Relaxed structures from a DFT study of these cases:
- the reaction Zr(hfac)3* + F* + Hhfac(g) → Zr(hfac)4* + HF(g) at a top Zr atom (originally bonded to already come out onto the surface, 6.4 Å from its site, and has 6 F) on fluorinated monoclinic ZrO2(-111), with 18.0 F per nm²
- the reaction Zr(hfac)4* → Zr vacancy + Zr(hfac)4(g) at a top Zr atom (originally bonded to already come out onto the surface, 6.4 Å from its site, and has 6 F) on fluorinated monoclinic ZrO2(-111), with 18.0 F per nm²
- the reaction Zr* + 4 F* → Zr vacancy + ZrF4(g) at a top Zr atom (originally bonded to already come out onto the surface, 6.4 Å from its site, and has 6 F) on fluorinated monoclinic ZrO2(-111), with 18.0 F per nm²
- the reaction Zr* + 4 F* + 4 Hhfac(g) → Zr vacancy + Zr(hfac)4(g) + 4 HF(g) at a top Zr atom (originally bonded to already come out onto the surface, 6.4 Å from its site, and has 6 F) on fluorinated monoclinic ZrO2(-111), with 18.0 F per nm²
- a top Zr atom (originally bonded to already come out onto the surface, 6.4 Å from its site, and has 6 F) carrying 3 hfac (the surface has 3 F fewer) on fluorinated monoclinic ZrO2(-111), with 18.0 F per nm²
- a top Zr atom (originally bonded to already come out onto the surface, 6.4 Å from its site, and has 6 F) carrying 4 hfac (the surface has 4 F fewer) on fluorinated monoclinic ZrO2(-111), with 18.0 F per nm²

They can include metastable forms and reference structures, such as a clean host or a free molecule. Learned potentials proposed many of the starting structures, and made any amorphous part.

A slab (C20F68H4O56Zr36), relaxed in r2SCAN+rVV10 with the first 48 atoms held:
184
Lattice="11.9703 0 0 -4.9808 11.1149 0 0 0 30" pbc="T T F"
F 9.416 1.998 6.005
F 3.769 5.708 6.004
F -1.879 9.416 6
F 6.556 1.361 6.582
F 0.907 5.067 6.582
F 7.224 8.771 6.582
F 2.499 2.951 6.812
F 8.819 6.657 6.812
F 3.168 10.36 6.813
F -0.054 2.424 6.918
F 6.268 6.127 6.92
F 0.618 9.832 6.919
F 1.662 0.015 7.116
F 7.983 3.722 7.116
F 2.332 7.427 7.116
F 10.669 0.321 7.457
F 5.018 4.027 7.457
F -0.633 7.733 7.457
Zr 9.733 2.516 7.792
Zr 4.082 6.221 7.793
Zr -1.568 9.925 7.79
O 4.276 0.652 7.855
O -1.375 4.358 7.854
O 4.945 8.062 7.856
Zr 6.382 0.217 8.083
Zr 0.73 3.923 8.081
Zr 7.05 7.628 8.082
Zr 3.832 2.529 8.253
Zr -1.818 6.235 8.253
Zr 4.502 9.94 8.254
F 8.421 0.907 8.529
F 2.77 4.612 8.528
F -2.88 8.319 8.529
Zr 0.496 0.382 8.725
Zr 6.815 4.087 8.724
Zr 1.165 7.793 8.724
F 1.828 2.098 8.913
F 8.149 5.802 8.914
F 2.499 9.507 8.915
O 5.924 2.207 8.965
O 0.273 5.912 8.964
O 6.593 9.617 8.966
O -0.662 2.122 9.224
O 5.658 5.827 9.225
O 0.008 9.533 9.225
O 8.57 3.279 9.473
O 2.92 6.984 9.473
O -2.73 10.69 9.473
O 3.839 2.934 10.209
O -1.807 6.664 10.201
O 4.523 10.399 10.201
O 6.66 0.231 10.541
O 0.993 3.92 10.515
O 7.341 7.631 10.55
O 0.232 0.311 10.818
O 6.557 4 10.82
O 0.893 7.714 10.841
Zr 5.558 2.02 11.128
Zr -0.093 5.731 11.157
Zr 6.2 9.434 11.152
Zr -0.26 2.351 11.282
O -1.4 4.153 11.347
Zr 6.037 6.069 11.345
O 4.922 7.858 11.268
O 4.251 0.47 11.366
Zr 0.414 9.766 11.355
Zr 8.619 3.533 11.481
Zr 2.961 7.229 11.542
Zr -2.685 10.988 11.525
O 9.747 1.743 11.604
O 4.088 5.423 11.552
O -1.57 9.171 11.603
Zr 8.463 0.142 11.807
Zr 2.78 3.876 11.799
Zr -2.853 7.578 11.767
O 1.764 1.897 12.102
O 8.108 5.562 12.101
O 2.502 9.299 12.059
O 7.333 1.987 12.336
O 1.68 5.662 12.293
O -3.962 9.422 12.319
O 4.554 2.976 12.699
O -1.189 6.637 12.683
O 5.169 10.297 12.697
F -0.254 2.678 13.355
O 6.043 6.403 13.41
O 0.537 10.106 13.39
O 3.327 7.397 13.632
F 8.818 3.675 13.684
O 2.68 0.037 13.843
O 2.449 3.745 13.926
O -3.267 7.444 13.926
O 8.094 0.024 13.988
F 0.82 7.573 13.989
Zr 7.707 5.526 14.185
Zr 2.246 9.165 14.176
O 0.234 0.154 14.305
Zr 1.423 1.827 14.307
F 0.039 5.129 14.326
Zr -3.502 9.47 14.52
Zr 7.569 2.023 14.636
O 6.537 3.87 14.598
Zr 4.538 3.356 14.659
Zr -1.192 6.963 14.697
F 6.372 8.82 14.673
O 5.625 1.452 14.765
F 9.736 1.726 14.839
Zr 1.949 5.712 14.828
Zr 5.306 10.904 14.756
O -1.476 8.951 14.921
Zr -0.549 10.888 15.031
O 4.107 5.298 15.135
Zr 4.903 7.154 15.162
F 9.482 5.475 15.345
F 4.077 9.224 15.259
F 3.233 1.857 15.471
F 6.836 6.373 15.813
F 1.182 9.834 15.804
F 0.6 2.427 15.907
F 2.602 7.406 15.881
F 0.161 6.704 16.149
F 1.882 4.733 16.448
F -3.724 9.689 16.385
F 7.743 1.996 16.526
F 5.568 10.796 16.625
F -0.993 10.941 16.9
F 4.992 3.132 16.967
F 4.972 7.479 17.021
F -2.303 7.37 17.125
F 3.202 9.629 17.765
F 1.004 0.666 18.026
F 5.559 4.917 18.098
H 3.11 1.824 18.244
C 4.95 3.77 18.247
F -0.753 1.913 18.322
H -0.379 9.497 18.431
C -2.157 7.491 18.5
F 1.552 10.852 18.46
C 2.7 2.755 18.61
C 3.487 3.892 18.695
C 0.087 8.576 18.743
C 2.306 9.783 18.742
C 0.451 1.611 18.786
F -2.688 8.657 18.834
C 1.341 2.857 18.908
C -0.666 7.417 18.874
C 1.463 8.509 18.929
F 5.649 2.974 19.031
F -2.858 6.512 19.036
O 3.163 5.034 19.11
O 0.753 3.879 19.339
O -0.268 6.287 19.257
O 2.127 7.494 19.273
F 2.975 10.041 19.877
F 0.299 1.093 20.028
Zr 1.504 5.681 20.361
F 5.773 7.457 21.35
F 3.336 1.381 21.375
O 2.363 3.99 21.497
O 3.251 6.378 21.458
O -0.118 4.977 21.633
O 0.763 7.359 21.587
F 0.091 10.182 21.601
F 9.322 3.907 21.749
C 3.545 7.411 22.11
C 1.872 3.042 22.165
C 1.316 8.286 22.234
C -0.353 3.925 22.28
C 2.893 1.947 22.509
C 5.037 7.508 22.461
C 2.669 8.404 22.532
C 0.552 2.912 22.578
C 0.354 9.402 22.666
C 10.168 3.826 22.779
H 0.24 2.049 23.141
F 3.942 2.471 23.148
F 5.329 8.645 23.107
F -0.798 8.9 23.106
H 3.032 9.25 23.092
F 5.389 6.482 23.247
F 2.373 0.983 23.276
F 9.934 2.676 23.425
F -2.065 4.835 23.619
F 0.871 10.18 23.624

A slab (C20F68H4O56Zr36), relaxed in r2SCAN+rVV10 with the first 48 atoms held:
184
Lattice="11.9703 0 0 -4.9808 11.1149 0 0 0 30" pbc="T T F"
F 9.416 1.998 6.005
F 3.769 5.708 6.004
F -1.879 9.416 6
F 6.556 1.361 6.582
F 0.907 5.067 6.582
F 7.224 8.771 6.582
F 2.499 2.951 6.812
F 8.819 6.657 6.812
F 3.168 10.36 6.813
F -0.054 2.424 6.918
F 6.268 6.127 6.92
F 0.618 9.832 6.919
F 1.662 0.015 7.116
F 7.983 3.722 7.116
F 2.332 7.427 7.116
F 10.669 0.321 7.457
F 5.018 4.027 7.457
F -0.633 7.733 7.457
Zr 9.733 2.516 7.792
Zr 4.082 6.221 7.793
Zr -1.568 9.925 7.79
O 4.276 0.652 7.855
O -1.375 4.358 7.854
O 4.945 8.062 7.856
Zr 6.382 0.217 8.083
Zr 0.73 3.923 8.081
Zr 7.05 7.628 8.082
Zr 3.832 2.529 8.253
Zr -1.818 6.235 8.253
Zr 4.502 9.94 8.254
F 8.421 0.907 8.529
F 2.77 4.612 8.528
F -2.88 8.319 8.529
Zr 0.496 0.382 8.725
Zr 6.815 4.087 8.724
Zr 1.165 7.793 8.724
F 1.828 2.098 8.913
F 8.149 5.802 8.914
F 2.499 9.507 8.915
O 5.924 2.207 8.965
O 0.273 5.912 8.964
O 6.593 9.617 8.966
O -0.662 2.122 9.224
O 5.658 5.827 9.225
O 0.008 9.533 9.225
O 8.57 3.279 9.473
O 2.92 6.984 9.473
O -2.73 10.69 9.473
O 3.833 2.933 10.215
O -1.813 6.66 10.196
O 4.524 10.402 10.203
O 6.656 0.244 10.529
O 0.982 3.874 10.516
O 7.358 7.636 10.552
O 0.245 0.317 10.819
O 6.559 3.993 10.821
O 0.877 7.726 10.831
Zr 5.561 2.016 11.117
Zr -0.078 5.721 11.14
O 4.945 7.853 11.23
Zr 6.196 9.434 11.152
Zr -0.276 2.344 11.288
Zr 6.041 6.063 11.347
Zr 0.413 9.77 11.345
O 4.239 0.472 11.36
O -1.4 4.144 11.369
Zr 8.616 3.533 11.488
Zr 2.961 7.234 11.543
Zr -2.682 10.971 11.523
O 9.733 1.745 11.586
O 4.11 5.416 11.563
O -1.58 9.167 11.61
Zr 8.461 0.135 11.813
Zr 2.785 3.9 11.81
Zr -2.863 7.575 11.759
O 2.47 9.322 12.022
O 8.096 5.56 12.119
O 1.752 1.871 12.183
O 1.706 5.668 12.151
O 7.336 1.979 12.355
O -3.979 9.434 12.351
O 4.566 2.954 12.698
O -1.206 6.612 12.662
O 5.19 10.329 12.701
F -0.286 2.595 13.395
O 6 6.329 13.432
O 0.532 10.146 13.38
O 3.481 7.581 13.549
F 8.846 3.682 13.713
O 2.661 0.023 13.883
O 2.468 3.709 13.929
O -3.268 7.438 13.909
F 0.768 7.641 13.963
O 3.121 11.105 14.005
F 0.12 5.133 14.222
Zr 7.7 5.535 14.213
Zr 2.231 9.122 14.154
Zr 1.424 1.798 14.288
O 0.227 0.161 14.512
Zr 7.611 2.006 14.64
Zr 4.59 3.294 14.644
O 6.557 3.843 14.583
Zr -1.138 6.957 14.633
Zr -3.523 9.436 14.556
F 6.279 8.8 14.659
O 5.655 1.429 14.83
F 9.756 1.657 14.842
Zr 5.25 10.792 14.802
O -1.485 8.922 14.926
Zr -0.533 10.852 15.034
Zr 4.772 7.05 15.137
O 3.989 5.174 15.241
Zr 1.807 5.182 15.44
F -2.476 5.556 15.393
F 3.955 9.181 15.412
F 3.242 1.842 15.503
F 2.489 7.149 15.734
F 0.896 3.138 15.755
F 6.765 6.353 15.816
F 1.171 9.776 15.805
F 0.123 6.393 16.198
F -3.806 9.312 16.42
F 7.808 2.089 16.527
F 5.474 10.79 16.687
F -0.983 10.831 16.905
F 5.165 3.39 17.015
F 4.785 7.353 17.015
F 1.081 0.812 17.16
F 2.079 4.805 17.267
F -1.675 7.832 17.525
F -0.573 1.964 17.982
F 2.953 9.641 17.951
H 3.269 1.275 18.163
C 0.573 1.378 18.289
F -2.066 5.837 18.276
F 5.659 1.768 18.403
C 5.238 3.018 18.392
H 0.462 8.859 18.409
C -1.528 7.01 18.596
C 2.931 2.163 18.675
C 0.812 7.934 18.845
C 1.573 2.382 18.881
F 6.129 3.811 18.923
C 3.824 3.187 18.963
C -0.055 6.861 19.012
C 3.037 9.046 19.148
F 0.342 0.389 19.157
C 2.144 7.794 19.224
F 4.303 8.782 19.418
O 1.054 3.341 19.498
O 3.603 4.281 19.532
O 0.213 5.75 19.534
F -2.226 7.543 19.602
O 2.685 6.76 19.695
F 2.588 9.934 20.067
Zr 1.88 4.988 20.705
F 3.874 0.816 21.51
F 9.581 3.279 21.484
O 2.617 3.181 21.741
F 6.131 6.552 21.746
O 0.179 4.257 21.84
F -0.114 9.075 21.847
O 3.557 5.595 21.94
O 1.112 6.669 21.899
C 2.033 2.147 22.155
C -0.163 3.106 22.218
C 0.664 1.995 22.358
C 3.886 6.708 22.43
C 1.685 7.66 22.422
C 2.987 0.991 22.497
C 10.315 2.994 22.564
H 0.263 1.056 22.703
C 3.049 7.795 22.663
F -2.643 10.953 22.684
C 5.37 6.791 22.816
C 0.72 8.777 22.849
F 9.983 1.765 22.982
H 3.439 8.699 23.099
F 1.364 9.895 23.201
F 5.698 7.995 23.303
F 9.998 3.862 23.53
F 3.663 1.278 23.617
F 5.653 5.873 23.748
F -0.012 8.369 23.893

A slab (C20F68H4O56Zr36), relaxed in r2SCAN+rVV10 with the first 48 atoms held:
184
Lattice="11.9703 0 0 -4.9808 11.1149 0 0 0 30" pbc="T T F"
F 9.416 1.998 6.005
F 3.769 5.708 6.004
F -1.879 9.416 6
F 6.556 1.361 6.582
F 0.907 5.067 6.582
F 7.224 8.771 6.582
F 2.499 2.951 6.812
F 8.819 6.657 6.812
F 3.168 10.36 6.813
F -0.054 2.424 6.918
F 6.268 6.127 6.92
F 0.618 9.832 6.919
F 1.662 0.015 7.116
F 7.983 3.722 7.116
F 2.332 7.427 7.116
F 10.669 0.321 7.457
F 5.018 4.027 7.457
F -0.633 7.733 7.457
Zr 9.733 2.516 7.792
Zr 4.082 6.221 7.793
Zr -1.568 9.925 7.79
O 4.276 0.652 7.855
O -1.375 4.358 7.854
O 4.945 8.062 7.856
Zr 6.382 0.217 8.083
Zr 0.73 3.923 8.081
Zr 7.05 7.628 8.082
Zr 3.832 2.529 8.253
Zr -1.818 6.235 8.253
Zr 4.502 9.94 8.254
F 8.421 0.907 8.529
F 2.77 4.612 8.528
F -2.88 8.319 8.529
Zr 0.496 0.382 8.725
Zr 6.815 4.087 8.724
Zr 1.165 7.793 8.724
F 1.828 2.098 8.913
F 8.149 5.802 8.914
F 2.499 9.507 8.915
O 5.924 2.207 8.965
O 0.273 5.912 8.964
O 6.593 9.617 8.966
O -0.662 2.122 9.224
O 5.658 5.827 9.225
O 0.008 9.533 9.225
O 8.57 3.279 9.473
O 2.92 6.984 9.473
O -2.73 10.69 9.473
O 3.833 2.961 10.21
O -1.816 6.637 10.195
O 4.533 10.391 10.217
O 6.664 0.259 10.536
O 0.98 3.876 10.506
O 7.359 7.657 10.549
O 0.234 0.299 10.829
O 6.552 3.992 10.82
O 0.878 7.722 10.83
Zr 5.529 2.028 11.122
Zr -0.067 5.715 11.124
O 4.938 7.872 11.23
Zr 6.227 9.424 11.154
O 4.23 0.464 11.287
Zr -0.281 2.345 11.281
Zr 0.386 9.779 11.346
O -1.393 4.135 11.39
Zr 6.037 6.071 11.35
Zr 8.616 3.551 11.483
Zr 2.957 7.23 11.543
O 9.711 1.741 11.563
O 4.121 5.42 11.606
O -1.587 9.158 11.582
Zr -2.69 10.965 11.553
Zr 8.437 0.145 11.774
Zr 2.783 3.883 11.825
Zr -2.857 7.578 11.765
O 2.444 9.333 12.012
O 8.08 5.564 12.096
O 1.729 1.896 12.15
O 1.713 5.659 12.157
O 7.336 1.989 12.364
O -3.992 9.424 12.417
O -1.173 6.596 12.644
O 4.51 2.887 12.695
O 5.216 10.365 12.754
F -0.329 2.413 13.4
O 6.032 6.456 13.423
O 0.477 10.182 13.394
O 3.475 7.629 13.55
O 2.672 0.03 13.73
F 8.88 3.712 13.693
O -3.219 7.407 13.85
O 8.084 0.004 13.951
O 2.445 3.662 13.969
F 0.808 7.603 13.973
Zr 2.192 9.156 14.121
F 0.111 5.062 14.233
Zr 7.701 5.558 14.2
Zr 1.45 1.729 14.27
O 6.524 3.842 14.3
Zr 7.558 2.027 14.522
Zr -1.12 6.904 14.609
O 0.202 0.107 14.733
Zr 4.584 3.294 14.68
Zr -3.485 9.392 14.693
Zr 5.215 10.795 14.731
O 5.704 1.379 14.817
F 9.677 1.663 14.839
F 6.265 8.841 14.772
O -1.381 8.883 14.828
Zr 4.739 7.044 15.102
Zr -0.605 10.824 15.121
O 3.971 5.186 15.177
F 9.471 5.544 15.397
F 3.932 9.233 15.411
F 3.285 1.772 15.474
Zr 1.795 5.122 15.478
F 0.85 2.97 15.752
F 6.619 6.14 15.817
F 2.515 7.081 15.778
F 1.166 9.758 15.784
F -2.551 10.631 16.14
F 0.126 6.331 16.208
F -3.603 8.223 16.228
F 7.718 2.703 16.472
F 5.313 3.333 16.667
O 9.568 0.143 16.852
F 4.856 7.512 16.976
O 4.695 0.155 17.227
F 2.145 4.541 17.226
F 6.686 9.684 17.334
F -0.632 8.585 17.439
F 0.191 0.611 17.847
C 4.929 11.055 18.045
O 7.687 5.112 18.105
F -2.108 6.52 18.059
F -0.559 3.277 18.249
C 6.416 10.683 18.192
Zr 6.637 3.282 18.303
F 1.238 9.123 18.397
C -0.459 10.742 18.36
C -0.095 9.255 18.466
O 7.134 1.153 18.713
O 8.868 3.037 18.741
O 5.138 4.932 18.671
C 7.622 6.209 18.752
F 2.963 6.522 18.882
C -3.017 6.941 18.933
F -3.148 8.268 18.854
O 4.79 2.429 18.972
C 5.284 6.067 19.167
C 4.184 11.097 19.221
C 6.504 6.734 19.35
F 6.772 10.287 19.414
C 4.057 0.261 19.505
C 7.894 0.491 19.466
C -0.887 3.307 19.532
F -0.502 8.686 19.601
C 4.12 1.641 19.672
C 9.556 3.379 19.721
C 3.996 6.735 19.678
H 6.544 7.694 19.838
F 4.151 8.063 19.834
F -0.419 2.186 20.123
F -0.286 4.353 20.108
H 4.69 10.695 20.086
F -2.541 6.67 20.172
F 2.479 3.183 20.322
H -1.285 10.768 20.321
O 6.801 3.69 20.366
C 3.354 2.306 20.829
C 7.366 0.21 20.9
F 3.714 6.219 20.889
F 1.815 10.111 20.946
C 9.086 3.801 20.975
C 7.732 3.913 21.203
F 6.448 1.108 21.268
F 2.676 1.416 21.567
F 4.188 2.968 21.636
H 9.788 4.069 21.748
F 8.347 0.237 21.813
F 6.304 5.308 22.455
C 7.218 4.341 22.582
F 6.645 3.301 23.2
F 8.204 4.797 23.364

A slab (C20F68H4O56Zr36), relaxed in r2SCAN+rVV10 with the first 48 atoms held:
184
Lattice="11.9703 0 0 -4.9808 11.1149 0 0 0 30" pbc="T T F"
F 9.416 1.998 6.005
F 3.769 5.708 6.004
F -1.879 9.416 6
F 6.556 1.361 6.582
F 0.907 5.067 6.582
F 7.224 8.771 6.582
F 2.499 2.951 6.812
F 8.819 6.657 6.812
F 3.168 10.36 6.813
F -0.054 2.424 6.918
F 6.268 6.127 6.92
F 0.618 9.832 6.919
F 1.662 0.015 7.116
F 7.983 3.722 7.116
F 2.332 7.427 7.116
F 10.669 0.321 7.457
F 5.018 4.027 7.457
F -0.633 7.733 7.457
Zr 9.733 2.516 7.792
Zr 4.082 6.221 7.793
Zr -1.568 9.925 7.79
O 4.276 0.652 7.855
O -1.375 4.358 7.854
O 4.945 8.062 7.856
Zr 6.382 0.217 8.083
Zr 0.73 3.923 8.081
Zr 7.05 7.628 8.082
Zr 3.832 2.529 8.253
Zr -1.818 6.235 8.253
Zr 4.502 9.94 8.254
F 8.421 0.907 8.529
F 2.77 4.612 8.528
F -2.88 8.319 8.529
Zr 0.496 0.382 8.725
Zr 6.815 4.087 8.724
Zr 1.165 7.793 8.724
F 1.828 2.098 8.913
F 8.149 5.802 8.914
F 2.499 9.507 8.915
O 5.924 2.207 8.965
O 0.273 5.912 8.964
O 6.593 9.617 8.966
O -0.662 2.122 9.224
O 5.658 5.827 9.225
O 0.008 9.533 9.225
O 8.57 3.279 9.473
O 2.92 6.984 9.473
O -2.73 10.69 9.473
O 3.826 2.936 10.2
O -1.832 6.635 10.211
O 4.531 10.373 10.216
O 6.664 0.245 10.523
O 0.957 3.88 10.495
O 7.364 7.638 10.586
O 0.239 0.299 10.833
O 6.565 3.995 10.812
O 0.866 7.722 10.828
Zr 5.546 2.01 11.091
Zr -0.095 5.722 11.134
Zr 6.228 9.428 11.17
O 4.242 0.474 11.321
Zr -0.282 2.338 11.293
Zr 6.03 6.058 11.347
O 4.953 7.864 11.281
O -1.398 4.13 11.424
Zr 0.386 9.771 11.356
Zr 8.616 3.532 11.483
O 4.086 5.433 11.513
Zr 2.948 7.228 11.531
O 9.711 1.737 11.564
O -1.591 9.15 11.582
Zr -2.685 10.964 11.558
Zr 8.449 0.128 11.783
Zr 2.757 3.911 11.784
Zr -2.861 7.57 11.821
O 2.446 9.318 12.013
O 1.731 1.906 12.144
O 8.085 5.544 12.148
O 1.691 5.667 12.14
O 7.317 1.977 12.355
O -3.972 9.418 12.424
O 4.587 3.056 12.617
O -1.197 6.591 12.689
O 5.223 10.382 12.734
F -0.321 2.424 13.426
O 5.94 6.197 13.443
O 0.465 10.116 13.405
O 3.46 7.567 13.549
O 2.721 0.078 13.716
F 8.795 3.604 13.706
O 2.467 3.689 13.913
O 3.108 11.079 13.935
O -3.28 7.392 13.961
F 0.789 7.579 13.991
Zr 2.19 9.113 14.121
Zr 7.694 5.502 14.234
Zr 1.481 1.732 14.269
F 0.144 5.066 14.275
O 0.239 0.109 14.633
O 5.579 1.388 14.559
Zr 7.523 1.931 14.552
Zr 4.585 3.268 14.551
F 6.18 8.777 14.603
Zr -1.115 6.886 14.67
Zr -3.481 9.435 14.69
O 6.574 3.776 14.768
Zr 5.246 10.753 14.773
O -1.442 8.862 14.861
F 9.637 1.592 15.04
Zr 4.725 6.985 15.102
Zr -0.565 10.789 15.168
F 9.521 5.419 15.331
O 4.004 5.079 15.358
F 3.884 9.214 15.408
F 3.3 1.92 15.526
Zr 1.809 5.079 15.545
F 0.935 3.022 15.781
F 6.712 6.313 15.8
F 2.534 7.041 15.764
F 1.123 9.669 15.788
F -2.443 10.775 16.087
F 0.162 6.354 16.239
F 7.939 8.779 16.391
F 7.425 1.421 16.486
F 4.832 7.49 16.939
O 5.456 10.721 16.856
F 5.094 0.554 16.956
F -2.224 7.023 17.347
F 2.081 4.684 17.367
O -0.814 9.229 17.644
F 10.003 3.922 17.831
F -0.869 2.071 17.943
O 2.642 10.275 17.919
F -4.127 11.11 17.893
C 5.62 10.275 18.035
F 7.718 5.389 18.085
O 6.493 3.136 18.209
Zr 6.481 1.008 18.503
C -1.822 7.314 18.602
F 1.533 7.937 18.586
C 3.345 9.471 18.57
O 8.606 1.491 18.695
C 10.444 2.968 18.675
C -1.216 8.732 18.68
C 6.993 10.5 18.697
F 1.75 2.36 18.814
C 5.901 4.089 18.817
C 4.717 9.583 18.811
C 6.754 5.347 18.996
F -0.907 6.402 18.956
F 6.054 6.473 18.963
O 4.434 1.71 19.097
F 7.533 9.344 19.11
C 2.638 8.266 19.244
F 3.435 7.191 19.289
C 9.224 2.353 19.377
C 3.963 2.826 19.406
C 4.646 4.048 19.379
F -2.872 7.174 19.416
F -0.683 3.533 19.538
H 5.128 9.012 19.635
O 0.716 10.644 19.628
F 11.806 0.15 19.799
C 2.49 2.789 19.838
H 4.191 4.943 19.771
C -1.122 9.234 20.023
F 2.048 3.99 20.222
F 7.33 5.276 20.222
C -0.175 10.131 20.402
O 6.735 1.773 20.538
F 2.317 8.563 20.518
C 8.849 2.834 20.622
H -1.735 8.779 20.785
F 2.321 1.938 20.857
C 7.607 2.465 21.128
H 9.481 3.52 21.161
C -0.051 10.532 21.874
F 4.534 0.687 22.05
F 1.221 10.441 22.282
C 7.182 2.94 22.525
F 5.955 3.467 22.479
F -0.798 9.761 22.674
F 8.018 3.864 23.013
F 7.163 1.905 23.372
